Relaxed structures: In0.3125Al0.25Ga0.4375As/In0.375Al0.5625Ga0.0625As0.75P0.25 on InP(001)

Each layer is strained to the substrate's lattice, and an alloy is one quasirandom cell.

Bulk In0.375Al0.5625Ga0.0625As0.75P0.25, strained in its (001) plane (9 Al, 12 As, 1 Ga, 6 In and 4 P atoms), relaxed in r2SCAN+rVV10:
32
Lattice="8.3226 0 0 0 8.3226 0 0 0 11.2801" pbc="T T T"
Al 4.127 4.143 0.642
Al 0.042 4.186 0.604
Ga 0.046 8.313 0.612
Al 4.131 0.021 0.65
As 6.258 4.181 1.885
As 6.259 8.302 1.946
As 2.07 4.065 1.996
As 2.076 0.087 2.054
Al 2.068 2.111 3.468
In 6.251 2.112 3.482
In 2.043 6.206 3.512
In 6.288 6.206 3.537
As 0.119 2.183 4.941
As 4.039 2.182 4.934
As 4.15 6.143 5.049
P 0.019 6.137 5.053
In 4.078 0.027 6.442
Al 4.076 4.137 6.446
Al 0.077 4.173 6.403
In 0.075 8.313 6.395
As 6.251 4.061 7.691
P 2.061 4.172 7.816
As 6.253 0.089 7.863
P 2.059 8.312 7.984
Al 2.069 2.105 9.14
Al 6.25 2.115 9.197
Al 2.036 6.218 9.186
In 6.28 6.198 9.247
As 0.014 2.1 10.527
As 4.146 2.093 10.526
P 0.125 6.234 10.625
As 4.035 6.235 10.629

A superlattice of the two layers (18 Al, 43 As, 12 Ga, 18 In and 5 P atoms), relaxed in r2SCAN:
96
Lattice="8.3226 0 0 0 8.3226 0 0 0 34.0151" pbc="T T T"
Al 8.319 4.215 0.635
In 4.183 4.144 0.71
Ga 4.173 8.315 0.71
Ga 8.32 8.267 0.692
As 2.08 8.311 2.033
As 1.959 4.167 2.059
As 6.38 4.249 2.131
As 6.254 8.239 2.099
In 2.027 2.077 3.595
In 6.295 2.08 3.595
In 2.054 6.239 3.613
Ga 6.288 6.24 3.582
As 4.272 6.141 5.008
As 4.161 2.185 5.085
As 8.229 6.25 5.126
As -0.001 2.072 5.229
Al 4.183 4.179 6.493
Al 8.308 4.18 6.515
In 4.176 8.305 6.487
Ga 8.304 8.3 6.516
As 2.085 4.175 7.86
As 6.243 4.161 7.884
As 1.979 8.313 7.929
As 6.341 -0.001 7.952
Al 2.048 2.087 9.258
Ga 6.279 2.086 9.265
Ga 2.046 6.238 9.254
Ga 6.278 6.236 9.259
As 4.163 6.32 10.535
As 4.174 1.993 10.557
As 8.311 2.108 10.681
As 0 6.214 10.658
In 4.186 4.173 12.023
Ga 4.183 8.3 11.973
Ga 8.307 8.304 11.995
Al 8.304 4.177 12.064
As 2.09 8.32 13.294
As 1.992 4.157 13.429
As 6.239 8.226 13.388
As 6.334 4.267 13.522
In 2.071 2.034 14.922
In 6.25 2.044 14.907
In 2.072 6.282 14.918
Ga 6.257 6.286 14.938
As 4.246 6.269 16.395
As 8.243 6.281 16.42
As 4.168 2.06 16.475
As 8.315 2.05 16.484
Al 4.172 4.179 17.735
Al 8.312 4.17 17.737
Al 4.172 8.311 17.807
Ga 8.311 8.32 17.833
As 2.078 4.104 19.059
As 6.244 4.174 19.055
As 2.085 0.059 19.172
As 6.235 8.307 19.171
Al 2.079 2.126 20.54
In 2.044 6.199 20.642
In 6.234 2.124 20.662
In 6.282 6.192 20.706
As 0.142 2.191 22.042
As 4.009 2.192 22.061
P 0.027 6.138 22.187
As 4.137 6.142 22.19
In 0.08 0.001 23.51
Al 0.085 4.171 23.515
In 4.071 0.035 23.563
Al 4.065 4.138 23.568
As 6.25 4.058 24.784
P 2.059 4.173 24.921
As 6.253 0.093 24.977
P 2.057 8.313 25.105
Al 2.069 2.116 26.236
Al 6.247 2.128 26.297
Al 2.036 6.207 26.284
In 6.274 6.185 26.347
As 0.018 2.125 27.606
As 4.139 2.113 27.617
P 0.129 6.212 27.712
As 4.025 6.215 27.731
Ga 0.055 8.316 28.911
Al 4.118 0.028 28.98
Al 0.053 4.18 29.005
Al 4.114 4.136 29.052
As 6.273 8.306 30.194
As 6.26 4.176 30.274
As 2.055 0.107 30.364
As 2.066 4.049 30.448
In 6.278 2.046 31.787
In 6.306 6.274 31.829
Al 2.044 2.045 31.886
In 2.024 6.271 31.857
As 4.1 1.967 33.255
As 4.175 6.339 33.313
As 0.059 2.064 33.361
P 8.317 6.255 33.391
